Relaxed structures: MoSi2 on AlGaAs2(110)

The contact is strained to fit the semiconductor's face, in one or more orientations, and the learned potential PET-MAD chose the terminations. DFT then relaxed each cell, with the semiconductor's middle held.

A periodic cell with two interfaces (Al28As61Ga32Mo36Si55), relaxed in r2SCAN:
212
Lattice="8.0294 5.6667 0 -8.0294 5.6667 0 0.0117 2.8862 43.4664" pbc="T T T"
Al -2.007 2.833 0
Al 2.007 2.833 0
As -4.015 4.245 0
As 0 4.245 0
As 4.015 4.245 0
Al -2.007 8.5 0
Al 2.007 8.5 0
As 0 9.911 0
Ga -4.015 5.667 2.007
Ga 0 5.667 2.007
Ga 4.015 5.667 2.007
As -6.022 7.089 2.007
As -2.007 7.089 2.007
As 2.007 7.089 2.007
As 6.022 7.089 2.007
Ga 0 11.333 2.007
Al -2.007 2.833 4.015
Al 2.007 2.833 4.015
As -4.015 4.245 4.015
As 0 4.245 4.015
As 4.015 4.245 4.015
Al -2.007 8.5 4.015
Al 2.007 8.5 4.015
As 0 9.911 4.015
Ga -4.015 5.667 6.022
Ga 0 5.667 6.022
Ga 4.015 5.667 6.022
As -6.022 7.089 6.022
As -2.007 7.089 6.022
As 2.007 7.089 6.022
As 6.022 7.089 6.022
Ga 0 11.333 6.022
Al 2.008 2.841 8.027
As -4.002 4.236 8.006
As -0.002 4.231 8.007
Al -2.029 8.521 8.006
Al 2.019 8.52 8.021
As -0.02 9.9 8.018
Al -2.011 2.8 8.084
As 4.008 4.281 8.07
Ga 0.063 5.729 9.936
As -1.993 7.051 9.949
Ga -4.013 5.704 9.962
As -6.093 6.996 9.959
As 2.051 7.143 10.047
Ga -0.085 11.316 10.021
Ga 3.997 5.672 10.137
As 6.012 7.129 10.192
Al 1.833 2.659 11.971
As 3.881 3.983 11.974
As -3.956 4.379 11.989
As 0.139 4.458 11.97
Al -2.069 8.379 11.97
Al 2.058 8.658 11.973
As -0.095 9.826 11.985
Al -1.891 3.036 12.157
As -6.444 7.084 14.228
Ga -3.867 5.107 14.342
Ga 0.535 5.492 14.261
As 5.102 6.346 14.334
As -2.133 7.565 14.331
Ga 3.248 3.998 14.38
As 2.205 8.188 14.396
Ga -0.316 10.146 14.401
Si -1.328 3.195 14.582
Mo -4.338 7.308 15.843
Mo 0.991 3.419 15.895
Mo -1.691 5.432 15.875
Mo 2.773 6.105 15.871
Mo 7.254 6.684 15.866
Mo 0.074 7.855 15.857
Mo 4.527 8.494 15.893
Mo -2.548 9.778 15.894
Mo 1.908 10.45 15.875
Si -1.249 3.202 17.122
Si 3.225 3.822 17.094
Si -3.907 5.106 17.09
Si 0.553 5.693 17.087
Si 5.016 6.32 17.101
Si -6.56 6.956 17.129
Si -2.136 7.596 17.149
Si 2.293 8.25 17.144
Si -0.321 10.089 17.091
Si 0.994 3.498 18.442
Si -1.681 5.388 18.443
Si 2.78 6.028 18.439
Si 7.235 6.649 18.438
Si -4.358 7.285 18.446
Si 0.098 7.901 18.44
Si 4.557 8.535 18.439
Si -2.569 9.811 18.44
Si 1.891 10.433 18.439
Mo 3.231 3.817 19.742
Mo -3.915 5.08 19.742
Mo 0.543 5.706 19.746
Mo -0.34 10.113 19.739
Mo -1.236 3.185 19.756
Mo 5.005 6.339 19.764
Mo -6.587 6.966 19.763
Mo -2.127 7.597 19.771
Mo 2.33 8.225 19.765
Si 0.994 3.504 21.044
Si -1.683 5.392 21.046
Si 2.777 6.021 21.043
Si 7.24 6.651 21.044
Si -4.359 7.282 21.046
Si 0.103 7.911 21.044
Si 4.56 8.541 21.044
Si -2.574 9.802 21.047
Si 1.886 10.43 21.046
Si -1.239 3.188 22.392
Si 3.224 3.819 22.392
Si -3.912 5.077 22.392
Si 0.547 5.708 22.39
Si 5.007 6.339 22.392
Si -6.589 6.967 22.39
Si -2.129 7.598 22.392
Si 2.333 8.226 22.391
Si -0.345 10.115 22.393
Mo 0.988 3.505 23.671
Mo -1.684 5.392 23.667
Mo 2.781 6.02 23.672
Mo -4.357 7.28 23.697
Mo 0.101 7.914 23.697
Mo 4.556 8.54 23.692
Mo -2.574 9.802 23.676
Mo 1.886 10.429 23.665
Mo -0.787 12.318 23.694
Si -1.235 3.196 24.998
Si -3.916 5.071 24.996
Si 0.54 5.701 24.992
Si 5.009 6.331 25.001
Si -6.589 6.976 24.997
Si -2.126 7.605 24.999
Si 2.335 8.223 24.995
Si -4.809 9.484 24.997
Si -0.344 10.119 24.996
Si 1.006 3.486 26.333
Si -1.722 5.431 26.292
Si 2.76 6.04 26.289
Si -4.343 7.258 26.343
Si 0.111 7.934 26.349
Si -2.556 9.789 26.321
Si 1.889 10.418 26.291
Si -0.808 12.323 26.349
Si 4.572 8.533 26.358
Mo 0.532 5.653 27.546
Mo -6.575 6.938 27.543
Mo -1.235 3.29 27.556
Mo -3.937 5.036 27.582
Mo 4.979 6.243 27.564
Mo -2.113 7.613 27.552
Mo 2.334 8.249 27.579
Mo -4.817 9.541 27.572
Mo -0.312 10.144 27.598
As 2.653 6.021 28.988
Ga -4.34 7.353 29.033
As 1.063 3.436 29.106
As -1.8 5.363 29.064
Ga 0.116 7.95 29.082
As 1.898 10.402 29.119
Ga -0.796 12.507 29.068
Ga 4.611 8.401 29.178
As -2.375 9.933 29.243
Al 2.174 6.026 31.436
Al -1.953 5.858 31.477
As -4.094 7.045 31.459
As 0.059 7.268 31.451
As 4.225 7.38 31.497
Al -2.139 11.215 31.481
Al 1.968 11.257 31.471
As -0.101 12.544 31.474
Ga -0.004 2.886 33.322
As 2.019 4.345 33.286
As -1.939 4.373 33.426
Ga -4.075 8.527 33.432
Ga 0.015 8.596 33.493
Ga 4.105 8.633 33.541
As -2.062 9.886 33.499
As 2.038 9.941 33.505
Al 2.02 5.689 35.389
As -4.02 7.121 35.445
Al -1.991 11.393 35.438
As 0.01 12.833 35.395
Al -1.977 5.746 35.45
As 0.031 7.127 35.453
As 4.03 7.119 35.457
Al 2 11.405 35.457
Ga 0.012 2.886 37.444
As -1.996 4.308 37.444
As 2.019 4.308 37.444
Ga -4.003 8.553 37.444
Ga 0.012 8.553 37.444
Ga 4.026 8.553 37.444
As -1.996 9.975 37.444
As 2.019 9.975 37.444
Al -1.996 5.72 39.452
Al 2.019 5.72 39.452
As -4.003 7.131 39.452
As 0.012 7.131 39.452
As 4.026 7.131 39.452
Al -1.996 11.386 39.452
Al 2.019 11.386 39.452
As 0.012 12.798 39.452
Ga 0.012 2.886 41.459
As -1.996 4.308 41.459
As 2.019 4.308 41.459
Ga -4.003 8.553 41.459
Ga 0.012 8.553 41.459
Ga 4.026 8.553 41.459
As -1.996 9.975 41.459
As 2.019 9.975 41.459

A periodic cell with two interfaces (Al28As60Ga32Mo30Si60), relaxed in r2SCAN:
210
Lattice="-8.0294 0 0 -4.0147 -11.3334 0 -2.0366 -3.414 43.9896" pbc="T T T"
Al -10.037 -8.5 0
Al -6.022 -8.5 0
As -8.029 -7.089 0
As -4.015 -7.089 0
Al -6.022 -2.833 0
Al -2.007 -2.833 0
As -8.029 -1.422 0
As -4.015 -1.422 0
Ga -12.044 -11.333 2.007
Ga -8.029 -11.333 2.007
As -10.037 -9.911 2.007
As -6.022 -9.911 2.007
Ga -8.029 -5.667 2.007
Ga -4.015 -5.667 2.007
As -6.022 -4.245 2.007
As -2.007 -4.245 2.007
Al -10.037 -8.5 4.015
Al -6.022 -8.5 4.015
As -8.029 -7.089 4.015
As -4.015 -7.089 4.015
Al -6.022 -2.833 4.015
Al -2.007 -2.833 4.015
As -8.029 -1.422 4.015
As -4.015 -1.422 4.015
Ga -12.044 -11.333 6.022
Ga -8.029 -11.333 6.022
As -10.037 -9.911 6.022
As -6.022 -9.911 6.022
Ga -8.029 -5.667 6.022
Ga -4.015 -5.667 6.022
As -6.022 -4.245 6.022
As -2.007 -4.245 6.022
Al -10.05 -8.491 8.015
As -8.026 -7.097 8.012
As -4.026 -7.069 8.046
Al -6.029 -2.819 8.033
Al -2.017 -2.831 8.023
As -8.041 -1.426 8.04
As -4.02 -1.417 8.02
Al -6.017 -8.524 8.06
Ga -8.054 -11.353 10.04
As -10.071 -9.953 9.982
Ga -8.037 -5.626 9.97
Ga -4.046 -5.614 10.039
As -2.008 -4.207 10.047
Ga -12.039 -11.391 10.089
As -6.015 -9.964 10.083
As -6.055 -4.208 10.066
Al -10.098 -8.406 11.849
As -8.032 -7.157 11.85
As -4.069 -7.029 12.04
Al -1.957 -2.754 12.048
As -4.056 -1.492 12.016
Al -6.025 -8.517 12.08
Al -6.029 -2.935 12.178
As -7.949 -1.359 12.224
As -6.212 -10.017 14.034
As -9.843 -9.513 13.974
Ga -8.579 -6.173 14.004
Ga -4.004 -5.58 14.03
As -1.979 -4.17 13.993
Ga -8.322 -11.506 14.052
Ga -11.916 -11.009 14.108
As -6.404 -4.609 14.183
Si -6.572 -3.35 16.223
Si -11.861 -12.54 16.289
Mo -9.231 -7.993 16.281
Si -6.526 -8.002 16.288
Si -6.536 -12.57 16.417
Si -10.565 -10.252 16.382
Si -3.87 -7.975 16.38
Si -7.916 -5.742 16.433
Mo -5.184 -5.731 16.41
Si -2.583 -5.733 16.405
Si -3.882 -3.393 16.404
Mo -9.15 -12.478 16.454
Si -7.825 -10.276 16.459
Mo -5.179 -10.264 16.462
Mo -9.301 -3.484 16.463
Mo -11.217 -11.406 18.619
Si -8.555 -11.412 18.627
Si -5.848 -11.377 18.611
Si -9.866 -9.101 18.59
Mo -7.215 -9.1 18.623
Si -4.534 -9.138 18.61
Si -8.561 -6.882 18.595
Mo -3.176 -6.88 18.63
Si -5.853 -6.847 18.588
Si -9.894 -4.569 18.616
Mo -7.207 -4.57 18.59
Si -4.555 -4.608 18.589
Si -8.559 -2.328 18.6
Si -5.85 -2.321 18.607
Mo -3.199 -2.317 18.667
Si -11.878 -12.511 20.863
Mo -9.218 -12.518 20.879
Si -6.546 -12.535 20.875
Si -10.563 -10.271 20.864
Mo -5.199 -10.254 20.877
Si -7.865 -10.238 20.866
Mo -9.213 -7.99 20.866
Si -6.551 -8.004 20.871
Si -3.855 -7.979 20.871
Si -7.87 -5.708 20.853
Mo -5.206 -5.726 20.862
Si -2.538 -5.738 20.869
Mo -9.214 -3.461 20.875
Si -6.559 -3.473 20.859
Si -3.857 -3.447 20.865
Mo -11.224 -11.387 23.127
Si -8.558 -11.401 23.119
Si -5.862 -11.379 23.123
Si -9.876 -9.106 23.135
Mo -7.212 -9.125 23.125
Si -4.545 -9.138 23.124
Si -8.568 -6.873 23.126
Mo -3.194 -6.861 23.112
Si -5.869 -6.847 23.121
Si -9.874 -4.577 23.129
Mo -7.212 -4.587 23.108
Si -4.544 -4.603 23.113
Si -8.557 -2.339 23.13
Si -5.859 -2.306 23.122
Mo -3.191 -2.322 23.117
Mo -5.21 -5.719 25.32
Si -11.877 -12.501 25.4
Mo -9.225 -12.501 25.366
Si -6.547 -12.537 25.381
Si -10.572 -10.281 25.394
Mo -5.188 -10.28 25.361
Si -7.864 -10.244 25.4
Mo -9.219 -7.97 25.395
Si -6.567 -8.007 25.4
Si -3.878 -7.969 25.374
Si -7.862 -5.721 25.381
Si -2.542 -5.728 25.39
Mo -9.214 -3.473 25.376
Si -6.553 -3.479 25.361
Si -3.846 -3.444 25.379
Mo -3.286 -6.884 27.525
Mo -7.148 -4.546 27.534
Si -5.824 -2.341 27.53
Mo -3.18 -2.33 27.53
Si -5.884 -11.374 27.611
Si -9.93 -9.138 27.556
Mo -7.197 -9.131 27.579
Si -4.597 -9.131 27.584
Si -5.898 -6.794 27.584
Si -4.538 -4.637 27.572
Si -8.563 -2.314 27.609
Mo -11.241 -11.392 27.709
Si -8.542 -11.397 27.69
Si -9.862 -4.609 27.7
Si -8.591 -6.751 27.77
As -8.42 -8.017 29.808
Ga -6.324 -3.595 29.934
Ga -1.881 -3.093 29.878
As -8.227 -13.442 29.959
As -11.853 -12.923 30.014
Ga -10.596 -9.58 29.987
Ga -6.02 -8.986 29.959
As -3.995 -7.576 29.995
Al -8.054 -6.348 31.817
As -9.971 -4.77 31.768
Al -8.051 -11.932 31.906
As -6.095 -10.441 31.947
Al -3.982 -6.165 31.943
As -6.082 -4.905 31.977
Al -12.124 -11.817 32.139
As -10.056 -10.57 32.139
As -8.044 -13.376 33.907
Ga -6.074 -9.029 33.949
As -8.083 -7.623 33.926
As -4.036 -7.621 33.942
Ga -2.024 -3.469 33.902
As -12.1 -13.364 34.007
Ga -10.066 -9.04 34.02
Ga -6.069 -3.432 33.951
Al -8.049 -11.937 35.93
As -6.059 -10.483 35.944
As -10.073 -4.839 35.949
Al -12.082 -11.904 35.975
As -10.059 -10.511 35.978
Al -8.061 -6.232 35.957
Al -4.048 -6.245 35.966
As -6.052 -4.83 35.97
As -12.073 -13.325 37.968
As -8.059 -13.325 37.968
Ga -10.066 -9.081 37.968
Ga -6.051 -9.081 37.968
As -8.059 -7.659 37.968
As -4.044 -7.659 37.968
Ga -6.051 -3.414 37.968
Ga -2.037 -3.414 37.968
Al -12.073 -11.914 39.975
Al -8.059 -11.914 39.975
As -10.066 -10.503 39.975
As -6.051 -10.503 39.975
Al -8.059 -6.247 39.975
Al -4.044 -6.247 39.975
As -10.066 -4.836 39.975
As -6.051 -4.836 39.975
As -12.073 -13.325 41.982
As -8.059 -13.325 41.982
Ga -10.066 -9.081 41.982
Ga -6.051 -9.081 41.982
As -8.059 -7.659 41.982
As -4.044 -7.659 41.982
Ga -6.051 -3.414 41.982
Ga -2.037 -3.414 41.982

A periodic cell with two interfaces (Al28As56Ga28Mo30Si60), relaxed in r2SCAN:
202
Lattice="-8.0294 0 0 -4.0147 -11.3334 0 2.0825 -2.5293 41.95" pbc="T T T"
Al -10.037 -8.5 0
Al -6.022 -8.5 0
As -8.029 -7.089 0
As -4.015 -7.089 0
Al -6.022 -2.833 0
Al -2.007 -2.833 0
As -8.029 -1.422 0
As -4.015 -1.422 0
Ga -8.029 -11.333 2.007
Ga -4.015 -11.333 2.007
As -10.037 -9.911 2.007
As -6.022 -9.911 2.007
Ga -8.029 -5.667 2.007
Ga -4.015 -5.667 2.007
As -6.022 -4.245 2.007
As -2.007 -4.245 2.007
Al -10.037 -8.5 4.015
Al -6.022 -8.5 4.015
As -8.029 -7.089 4.015
As -4.015 -7.089 4.015
Al -6.022 -2.833 4.015
Al -2.007 -2.833 4.015
As -8.029 -1.422 4.015
As -4.015 -1.422 4.015
Ga -8.029 -11.333 6.022
Ga -4.015 -11.333 6.022
As -10.037 -9.911 6.022
As -6.022 -9.911 6.022
Ga -8.029 -5.667 6.022
Ga -4.015 -5.667 6.022
As -6.022 -4.245 6.022
As -2.007 -4.245 6.022
Al -6.051 -8.496 8.037
As -8.07 -7.094 8.004
Al -6.058 -2.815 8.016
Al -2.036 -2.801 8.015
As -4.051 -1.429 8.012
As -0.015 -1.38 8.039
Al -10.049 -8.526 8.071
As -4.029 -7.093 8.054
Ga -8.144 -5.539 9.886
Ga -3.975 -11.213 10.01
As -6.075 -9.954 10.015
As -6.079 -4.261 9.972
As -2.121 -4.17 10.036
Ga -8.008 -11.442 10.078
Ga -4.075 -5.672 10.092
As -9.934 -9.881 10.164
As -4.137 -7.323 11.891
As -7.886 -6.724 12.002
Al -2.063 -2.693 12.006
As -0.069 -1.27 11.983
Al -6.3 -8.615 12.058
Al -9.93 -8.264 12.088
Al -6.593 -3.178 12.108
As -4.408 -1.691 12.156
Si -8.575 -11.789 14.184
Si -5.906 -11.886 14.338
Si -9.917 -9.722 14.256
Mo -7.227 -5.128 14.334
Si -4.498 -5.142 14.303
Si -1.919 -5.14 14.34
Si -4.518 -9.698 14.366
Mo -7.163 -9.626 14.438
Si -8.563 -7.417 14.368
Si -5.83 -7.384 14.429
Mo -3.193 -7.399 14.423
Mo -3.191 -2.921 14.38
Si -0.56 -2.901 14.366
Mo -3.258 -11.96 14.459
Si -5.872 -2.867 14.491
Si -8.522 -5.134 16.546
Si -5.9 -5.14 16.547
Si -9.899 -11.95 16.567
Mo -7.229 -11.955 16.604
Si -4.528 -11.936 16.572
Si -8.525 -9.664 16.564
Si -5.888 -9.673 16.568
Mo -3.168 -9.66 16.607
Mo -7.204 -7.389 16.632
Si -4.498 -7.413 16.597
Si -1.859 -7.4 16.609
Mo -3.195 -5.147 16.623
Mo -7.223 -2.886 16.632
Si -4.502 -2.879 16.605
Si -1.886 -2.876 16.578
Si -8.534 -11.935 18.828
Si -5.898 -11.94 18.822
Si -9.906 -9.675 18.836
Si -4.511 -9.671 18.833
Si -8.527 -7.401 18.845
Si -5.895 -7.399 18.838
Si -1.878 -5.139 18.843
Si -5.9 -2.874 18.84
Mo -3.203 -11.938 18.857
Mo -7.21 -9.674 18.853
Mo -3.195 -7.408 18.864
Mo -7.213 -5.133 18.87
Si -4.519 -5.137 18.851
Mo -3.198 -2.871 18.861
Si -0.505 -2.874 18.855
Si -9.918 -11.937 21.087
Mo -7.22 -11.942 21.09
Si -4.512 -11.935 21.082
Si -8.532 -9.671 21.088
Si -5.888 -9.672 21.083
Mo -3.195 -9.677 21.109
Mo -7.211 -7.407 21.096
Si -4.512 -7.399 21.082
Si -1.883 -7.4 21.095
Si -5.902 -5.14 21.116
Mo -3.202 -5.132 21.108
Si -0.504 -5.138 21.094
Mo -7.213 -2.865 21.119
Si -4.523 -2.876 21.088
Si -1.888 -2.878 21.1
Si -8.524 -11.932 23.307
Si -5.9 -11.938 23.294
Mo -7.194 -9.665 23.325
Si -8.509 -7.411 23.324
Si -5.883 -7.409 23.325
Mo -3.199 -7.385 23.328
Si -0.499 -2.895 23.345
Mo -3.213 -11.941 23.389
Si -4.511 -9.656 23.373
Si -1.873 -9.66 23.38
Mo -7.223 -5.151 23.366
Si -4.514 -5.123 23.385
Si -1.883 -5.146 23.408
Si -5.918 -2.877 23.386
Mo -3.191 -2.885 23.352
Mo -7.242 -11.952 25.468
Si -9.787 -11.871 25.501
Si -4.687 -11.872 25.53
Mo -7.187 -7.451 25.537
Si -4.55 -7.457 25.541
Si -1.822 -7.396 25.451
Si -1.822 -2.856 25.507
Si -8.495 -9.672 25.595
Si -5.931 -9.688 25.624
Mo -3.146 -9.633 25.564
Si -5.926 -5.134 25.577
Mo -3.251 -5.126 25.646
Mo -7.186 -2.859 25.604
Si -4.567 -2.867 25.555
Si -0.484 -5.101 25.869
As -3.315 -11.872 27.441
Ga -2.42 -8.298 27.842
As -8.364 -6.621 27.817
Ga -2.751 -3.522 27.82
Ga -6.075 -7.773 27.911
Ga -5.89 -2.75 27.879
As -7.744 -12.629 27.956
As -3.971 -6.422 28.003
As -5.93 -9.536 29.716
Al -7.898 -11.046 29.82
Al -3.881 -10.936 29.799
As -1.86 -9.585 29.883
Al 0.129 -5.434 29.952
As -1.872 -4.049 30.036
As -5.971 -3.941 30.013
Al -3.95 -5.314 30.149
As -3.967 -12.373 31.824
As -7.957 -12.396 31.887
Ga -5.937 -8.285 31.884
Ga -1.903 -8.219 31.927
As -7.913 -6.837 31.939
Ga -5.976 -2.451 31.938
Ga -1.942 -2.479 31.908
As -3.948 -6.86 31.997
Al -7.953 -11.036 33.927
Al -3.94 -11.031 33.905
As -5.947 -9.64 33.925
As -1.929 -9.63 33.93
Al -3.937 -5.352 33.935
Al 0.087 -5.362 33.916
As -5.947 -3.924 33.912
As -1.922 -3.935 33.902
As -7.954 -12.441 35.928
As -3.94 -12.441 35.928
Ga -5.947 -8.196 35.928
Ga -1.932 -8.196 35.928
As -3.94 -6.774 35.928
As 0.075 -6.774 35.928
Ga -5.947 -2.529 35.928
Ga -1.932 -2.529 35.928
Al -7.954 -11.029 37.935
Al -3.94 -11.029 37.935
As -5.947 -9.618 37.935
As -1.932 -9.618 37.935
Al -3.94 -5.363 37.935
Al 0.075 -5.363 37.935
As -5.947 -3.952 37.935
As -1.932 -3.952 37.935
As -7.954 -12.441 39.943
As -3.94 -12.441 39.943
Ga -5.947 -8.196 39.943
Ga -1.932 -8.196 39.943
As -3.94 -6.774 39.943
As 0.075 -6.774 39.943
Ga -5.947 -2.529 39.943
Ga -1.932 -2.529 39.943

A periodic cell with two interfaces (Al35As75Ga40Mo44Si68), relaxed in r2SCAN:
262
Lattice="-8.0294 5.6667 0 -4.0147 -11.3334 0 2.5549 -0.7598 43.3706" pbc="T T T"
Al -6.022 -8.5 0
As -8.029 -7.089 0
As -4.015 -7.089 0
Al -10.037 -2.833 0
Al -6.022 -2.833 0
Al -2.007 -2.833 0
As -8.029 -1.422 0
As -4.015 -1.422 0
Al -6.022 2.833 0
As -8.029 4.245 0
Ga -8.029 -5.667 2.007
Ga -4.015 -5.667 2.007
As -10.037 -4.245 2.007
As -6.022 -4.245 2.007
As -2.007 -4.245 2.007
Ga -8.029 0 2.007
Ga -4.015 0 2.007
Ga 0 0 2.007
As -6.022 1.422 2.007
As -2.007 1.422 2.007
Al -6.022 -8.5 4.015
As -8.029 -7.089 4.015
As -4.015 -7.089 4.015
Al -10.037 -2.833 4.015
Al -6.022 -2.833 4.015
Al -2.007 -2.833 4.015
As -8.029 -1.422 4.015
As -4.015 -1.422 4.015
Al -6.022 2.833 4.015
As -8.029 4.245 4.015
Ga -8.029 -5.667 6.022
Ga -4.015 -5.667 6.022
As -10.037 -4.245 6.022
As -6.022 -4.245 6.022
As -2.007 -4.245 6.022
Ga -8.029 0 6.022
Ga -4.015 0 6.022
Ga 0 0 6.022
As -6.022 1.422 6.022
As -2.007 1.422 6.022
Al -6.057 -8.483 8.026
As -8.067 -7.096 8.004
As -4.019 -7.105 8.004
Al -10.02 -2.793 7.994
Al -5.98 -2.822 8.012
Al -1.999 -2.832 8.037
As -7.984 -1.426 8.024
As -0.004 -1.414 8.023
As -3.998 -1.385 8.079
Al -6.037 2.798 8.089
Ga -8.085 -5.597 9.929
As -5.999 -4.322 9.941
Ga -0.07 0.117 9.937
Ga -3.968 -5.664 9.979
As -1.913 -4.347 9.979
As -10.078 -4.205 9.971
Ga -7.928 -0.049 10.06
As -2.079 1.508 10.082
Ga -4.007 0.003 10.154
As -6.016 1.464 10.21
As -0.128 -1.184 11.942
Al -6.134 -8.258 11.983
As -3.989 -7.066 11.986
As -8.144 -6.858 11.986
Al -5.928 -3.061 11.996
Al -1.809 -2.974 11.972
Al -10.025 -2.833 11.979
As -3.902 -1.698 11.988
As -7.906 -1.603 11.998
Al -6.138 3.058 12.16
As -1.475 -4.204 14.188
Ga -0.646 -0.193 14.229
Ga -8.365 -6.057 14.328
As -5.773 -4.031 14.309
As -5.076 0.653 14.33
As -6.359 -8.651 14.42
Ga -3.946 -6.491 14.368
As -10.087 -3.519 14.37
Ga -3.151 -1.688 14.357
Ga -7.587 -1.312 14.409
Si -6.791 3.224 14.588
Mo -3.573 -4.268 15.836
Mo -2.816 0.498 15.838
Mo -7.225 0.925 15.836
Mo -4.26 -8.936 15.871
Mo -1.756 -6.876 15.893
Mo -6.145 -6.31 15.855
Mo -10.498 -5.731 15.864
Mo -7.92 -3.752 15.852
Mo -1.006 -2.273 15.878
Mo -5.378 -1.724 15.867
Mo -4.619 2.912 15.874
Si -6.447 -8.623 17.146
Si -3.946 -6.586 17.088
Si -8.311 -6.032 17.09
Si -1.386 -4.547 17.096
Si -5.751 -4.02 17.123
Si -10.093 -3.44 17.145
Si -3.188 -1.951 17.088
Si -7.58 -1.445 17.088
Si -0.646 0.133 17.084
Si -5.023 0.618 17.08
Si -6.842 3.224 17.111
Si -4.278 -8.905 18.43
Si -1.736 -6.829 18.425
Si -6.119 -6.322 18.429
Si -10.499 -5.818 18.429
Si -3.556 -4.261 18.421
Si -7.933 -3.747 18.427
Si -1.004 -2.205 18.426
Si -5.383 -1.668 18.415
Si -2.829 0.377 18.418
Si -7.207 0.897 18.41
Si -4.649 2.944 18.422
Mo -6.476 -8.632 19.744
Mo -3.926 -6.578 19.717
Mo -8.302 -6.066 19.718
Mo -1.366 -4.519 19.733
Mo -5.747 -4.001 19.74
Mo -3.199 -1.939 19.71
Mo -7.572 -1.426 19.709
Mo -0.638 0.111 19.723
Mo -5.015 0.631 19.731
Mo -6.838 3.215 19.728
Mo -2.099 -9.159 19.753
Si -4.288 -8.898 21.018
Si -1.733 -6.839 21.011
Si -6.114 -6.32 21.017
Si -10.493 -5.798 21.018
Si -3.556 -4.263 21.009
Si -7.936 -3.745 21.013
Si -1.004 -2.201 21.009
Si -5.383 -1.684 21.009
Si -2.826 0.381 21.013
Si -7.205 0.896 21.008
Si -4.654 2.949 21.014
Si -1.365 -4.516 22.349
Si -2.098 -9.159 22.357
Si -6.479 -8.643 22.361
Si -3.923 -6.572 22.353
Si -8.303 -6.059 22.358
Si -5.747 -4 22.351
Si -3.193 -1.942 22.352
Si -7.573 -1.423 22.351
Si -0.637 0.121 22.359
Si -5.016 0.634 22.353
Si -6.842 3.21 22.356
Mo -4.284 -8.891 23.642
Mo -6.113 -6.326 23.648
Mo -10.491 -5.81 23.639
Mo -3.558 -4.265 23.613
Mo -7.935 -3.737 23.627
Mo -5.384 -1.681 23.647
Mo -2.829 0.374 23.632
Mo -7.205 0.892 23.623
Mo -1.731 -6.836 23.653
Mo -1.002 -2.197 23.653
Mo -4.659 2.958 23.656
Si -2.094 -9.159 24.948
Si -6.48 -8.642 24.942
Si -3.929 -6.59 24.939
Si -1.361 -4.518 24.938
Si -5.736 -4.009 24.937
Si -3.194 -1.931 24.94
Si -7.577 -1.425 24.939
Si -5.015 0.635 24.945
Si -8.304 -6.059 24.951
Si -0.638 0.128 24.957
Si -6.843 3.23 24.951
Si -3.522 -4.212 26.22
Si -7.906 -3.725 26.223
Si -7.209 0.879 26.243
Si -2.469 -11.485 26.288
Si -4.288 -8.88 26.257
Si -1.74 -6.801 26.279
Si -6.121 -6.303 26.285
Si -1.01 -2.214 26.278
Si -5.403 -1.687 26.278
Si -2.846 0.348 26.272
Si -4.649 2.946 26.279
Mo -2.064 -9.189 27.494
Mo -6.48 -8.707 27.488
Mo -3.928 -6.5 27.505
Mo -8.291 -5.937 27.532
Mo -1.348 -4.521 27.515
Mo -5.718 -4.037 27.496
Mo -3.214 -1.983 27.471
Mo -7.602 -1.411 27.512
Mo -0.657 0.155 27.534
Mo -5.031 0.63 27.532
Mo -6.838 3.172 27.5
Si -4.237 -8.878 28.78
As -7.816 -3.751 28.948
As -2.52 -11.45 29.036
Ga -1.794 -6.822 29.04
As -3.515 -4.287 28.997
Ga -1.018 -2.078 28.958
Ga -5.4 -1.589 28.999
Ga -4.612 3.209 29.011
Ga -6.12 -6.626 29.137
As -7.231 0.873 29.059
As -2.932 0.702 29.182
Al -3.584 -9.035 31.209
As -5.602 -7.609 31.427
As -1.572 -7.62 31.382
Al 0.643 -3.822 31.373
Al -3.454 -3.596 31.388
Al -7.592 -3.354 31.384
As -1.336 -2.365 31.371
As -5.448 -2.162 31.382
Al -3.268 1.935 31.398
As -5.362 3.21 31.381
As -3.461 -10.629 33.159
Ga -9.481 -6.423 33.216
As -7.553 -4.919 33.288
Ga -1.358 -0.81 33.309
Ga -1.514 -6.358 33.44
Ga -5.544 -6.309 33.433
As -3.506 -4.965 33.398
Ga -5.427 -0.759 33.389
As -7.457 0.584 33.428
As -3.372 0.56 33.389
Al -3.481 -9.295 35.281
As -5.477 -7.84 35.347
Al -7.516 -3.576 35.345
As -1.413 -2.186 35.347
Al -3.458 2.074 35.333
As -5.457 3.522 35.291
As -1.497 -7.856 35.366
Al -3.449 -3.554 35.376
Al 0.59 -3.583 35.358
As -5.478 -2.199 35.366
As -3.467 -10.671 37.349
Ga -9.489 -6.426 37.349
Ga -5.475 -6.426 37.349
Ga -1.46 -6.426 37.349
As -7.482 -5.004 37.349
As -3.467 -5.004 37.349
As 0.548 -5.004 37.349
Ga -5.475 -0.76 37.349
Ga -1.46 -0.76 37.349
As -3.467 0.662 37.349
Al -3.467 -9.26 39.356
As -5.475 -7.849 39.356
As -1.46 -7.849 39.356
Al -7.482 -3.593 39.356
Al -3.467 -3.593 39.356
Al 0.548 -3.593 39.356
As -5.475 -2.182 39.356
As -1.46 -2.182 39.356
Al -3.467 2.074 39.356
As -5.475 3.485 39.356
As -3.467 -10.671 41.363
Ga -9.489 -6.426 41.363
Ga -5.475 -6.426 41.363
Ga -1.46 -6.426 41.363
As -7.482 -5.004 41.363
As -3.467 -5.004 41.363
As 0.548 -5.004 41.363
Ga -5.475 -0.76 41.363
Ga -1.46 -0.76 41.363
As -3.467 0.662 41.363
